Relaxed structures: Fm-3m SnTe(110) on Fd-3m Ge(110)

3 cells of SnTe(110) on 4 of Ge(110), with [1-1-2] along [1-10]; the film is strained by +3.1% and +3.1% in the plane and −2.3% along its normal. The learned potential PET-MAD placed the film on the substrate, for up to three pairs of terminations. DFT then relaxed up to 6 Å on each side of the interface, with the rest of the substrate held and the rest of the film rigid, and the same atoms of each slab alone.

The interface (88 Ge, 8 H, 30 Sn and 30 Te atoms), relaxed in r2SCAN+rVV10:
156
Lattice="8.0016 0 0 0 11.316 0 0 0 57.6" pbc="T T F"
H 0.011 1.942 7.102
H 4.012 1.942 7.102
H 2.002 5.136 7.099
H 6.002 5.136 7.099
H 0.011 7.6 7.102
H 4.012 7.6 7.102
H 2.002 10.794 7.099
H 6.002 10.794 7.099
Ge 0.004 2.852 8.344
Ge 4.005 2.852 8.344
Ge 2.004 4.229 8.344
Ge 6.005 4.229 8.344
Ge 0.004 8.509 8.344
Ge 4.005 8.509 8.344
Ge 2.004 9.887 8.344
Ge 6.005 9.887 8.344
Ge 2.004 0.001 10.316
Ge 6.005 0.001 10.316
Ge 0.004 1.418 10.315
Ge 4.005 1.418 10.315
Ge 2.004 5.659 10.316
Ge 6.005 5.659 10.316
Ge 0.004 7.076 10.315
Ge 4.005 7.076 10.315
Ge 0.002 2.829 12.318
Ge 4.003 2.829 12.318
Ge 2.003 4.246 12.318
Ge 6.004 4.246 12.318
Ge 0.002 8.487 12.318
Ge 4.003 8.487 12.318
Ge 2.003 9.904 12.318
Ge 6.004 9.904 12.318
Ge 2 0 14.319
Ge 6.001 0 14.319
Ge 0 1.414 14.319
Ge 4.001 1.414 14.319
Ge 2 5.658 14.319
Ge 6.001 5.658 14.319
Ge 0 7.073 14.319
Ge 4.001 7.073 14.319
Ge 0 2.829 16.319
Ge 4.001 2.829 16.319
Ge 2 4.244 16.319
Ge 6.001 4.244 16.319
Ge 0 8.487 16.319
Ge 4.001 8.487 16.319
Ge 2 9.902 16.319
Ge 6.001 9.902 16.319
Ge 2 0 18.32
Ge 6.001 0 18.32
Ge 0 1.414 18.32
Ge 4.001 1.414 18.32
Ge 2 5.658 18.32
Ge 6.001 5.658 18.32
Ge 0 7.073 18.32
Ge 4.001 7.073 18.32
Ge 0 2.829 20.32
Ge 4.001 2.829 20.32
Ge 2 4.244 20.32
Ge 6.001 4.244 20.32
Ge 0 8.487 20.32
Ge 4.001 8.487 20.32
Ge 2 9.902 20.32
Ge 6.001 9.902 20.32
Ge 2 0 22.32
Ge 6.001 0 22.32
Ge 0 1.414 22.32
Ge 4.001 1.414 22.32
Ge 2 5.658 22.32
Ge 6.001 5.658 22.32
Ge 0 7.073 22.32
Ge 4.001 7.073 22.32
Ge 3.992 2.809 24.349
Ge 7.997 2.85 24.291
Ge 5.983 4.229 24.3
Ge 0.007 8.485 24.325
Ge 2.024 9.891 24.319
Ge 5.985 9.872 24.313
Ge 2.005 4.259 24.357
Ge 4 8.438 24.361
Ge 1.957 0.038 26.276
Ge 6.028 0.001 26.287
Ge 7.974 1.456 26.276
Ge 6.036 5.568 26.327
Ge 7.964 7.085 26.335
Ge 4.014 1.407 26.401
Ge 1.973 5.674 26.396
Ge 4.043 7.009 26.4
Ge 1.873 3.982 28.211
Ge 3.934 8.682 28.235
Ge 4.116 3 28.308
Ge 6.106 9.838 28.259
Ge 1.867 9.993 28.309
Ge 6.257 4.248 28.396
Ge 7.98 2.436 28.502
Ge 7.988 8.245 28.509
Sn 6.811 6.225 30.307
Te 6.395 0.057 30.507
Sn 4.121 1.896 30.847
Te 1.295 4.652 30.762
Te 3.843 7.867 30.818
Sn 1.419 9.735 30.979
Te 5.184 4.016 32.703
Sn 0.002 2.284 32.845
Sn 5.384 9.626 32.815
Sn 2.756 5.925 32.948
Te 2.507 0.391 32.96
Te 7.853 7.899 33.052
Te 6.583 0.47 35.032
Te 1.111 4.101 35.006
Sn 4.093 2.224 35.084
Sn 6.653 6.014 35.085
Sn 1.303 9.688 35.109
Te 3.846 7.975 35.203
Te 2.517 0.372 37.28
Sn 7.852 2.258 37.28
Te 5.184 4.144 37.28
Sn 2.517 6.03 37.28
Te 7.852 7.916 37.28
Sn 5.184 9.802 37.28
Te 6.518 0.372 39.47
Sn 3.851 2.258 39.47
Te 1.184 4.144 39.47
Sn 6.518 6.03 39.47
Te 3.851 7.916 39.47
Sn 1.184 9.802 39.47
Te 2.517 0.372 41.659
Sn 7.852 2.258 41.659
Te 5.184 4.144 41.659
Sn 2.517 6.03 41.659
Te 7.852 7.916 41.659
Sn 5.184 9.802 41.659
Te 6.518 0.372 43.849
Sn 3.851 2.258 43.849
Te 1.184 4.144 43.849
Sn 6.518 6.03 43.849
Te 3.851 7.916 43.849
Sn 1.184 9.802 43.849
Te 2.517 0.372 46.038
Sn 7.852 2.258 46.038
Te 5.184 4.144 46.038
Sn 2.517 6.03 46.038
Te 7.852 7.916 46.038
Sn 5.184 9.802 46.038
Te 6.585 0.322 48.418
Sn 3.858 2.264 48.439
Te 1.25 4.094 48.418
Sn 6.526 6.036 48.439
Te 3.917 7.866 48.418
Sn 1.191 9.808 48.439
Te 2.631 0.296 50.428
Sn 7.667 2.385 50.371
Te 5.298 4.068 50.428
Sn 2.333 6.157 50.371
Te 7.965 7.84 50.428
Sn 5 9.929 50.371

The strained slab of Fm-3m SnTe(110) alone (30 Sn and 30 Te atoms), relaxed in r2SCAN+rVV10:
60
Lattice="8.0016 0 0 0 11.316 0 0 0 33.6" pbc="T T F"
Te 6.54 0.281 6.944
Te 1.205 4.053 6.945
Te 3.872 7.826 6.945
Sn 4.178 1.946 7.068
Sn 6.845 5.718 7.069
Sn 1.51 9.491 7.067
Sn 7.985 2.082 8.914
Sn 2.651 5.854 8.914
Sn 5.319 9.626 8.914
Te 2.571 0.258 9.012
Te 5.238 4.031 9.012
Te 7.905 7.803 9.012
Te 6.533 0.287 11.36
Sn 4.113 1.99 11.406
Te 1.198 4.059 11.36
Sn 6.781 5.762 11.406
Te 3.865 7.831 11.36
Sn 1.446 9.534 11.406
Te 2.583 0.248 13.491
Sn 7.918 2.134 13.491
Te 5.25 4.02 13.491
Sn 2.583 5.906 13.491
Te 7.918 7.792 13.491
Sn 5.25 9.678 13.491
Te 6.584 0.248 15.68
Sn 3.917 2.134 15.68
Te 1.25 4.02 15.68
Sn 6.584 5.906 15.68
Te 3.917 7.792 15.68
Sn 1.25 9.678 15.68
Te 2.583 0.248 17.87
Sn 7.918 2.134 17.87
Te 5.25 4.02 17.87
Sn 2.583 5.906 17.87
Te 7.918 7.792 17.87
Sn 5.25 9.678 17.87
Te 6.584 0.248 20.059
Sn 3.917 2.134 20.059
Te 1.25 4.02 20.059
Sn 6.584 5.906 20.059
Te 3.917 7.792 20.059
Sn 1.25 9.678 20.059
Te 2.583 0.248 22.249
Sn 7.918 2.134 22.249
Te 5.25 4.02 22.249
Sn 2.583 5.906 22.249
Te 7.918 7.792 22.249
Sn 5.25 9.678 22.249
Te 6.651 0.197 24.629
Sn 3.925 2.14 24.649
Te 1.316 3.969 24.629
Sn 6.592 5.912 24.649
Te 3.983 7.741 24.629
Sn 1.257 9.684 24.649
Te 2.697 0.172 26.638
Sn 7.734 2.261 26.581
Te 5.364 3.944 26.638
Sn 2.399 6.033 26.581
Te 0.03 7.716 26.638
Sn 5.066 9.805 26.581
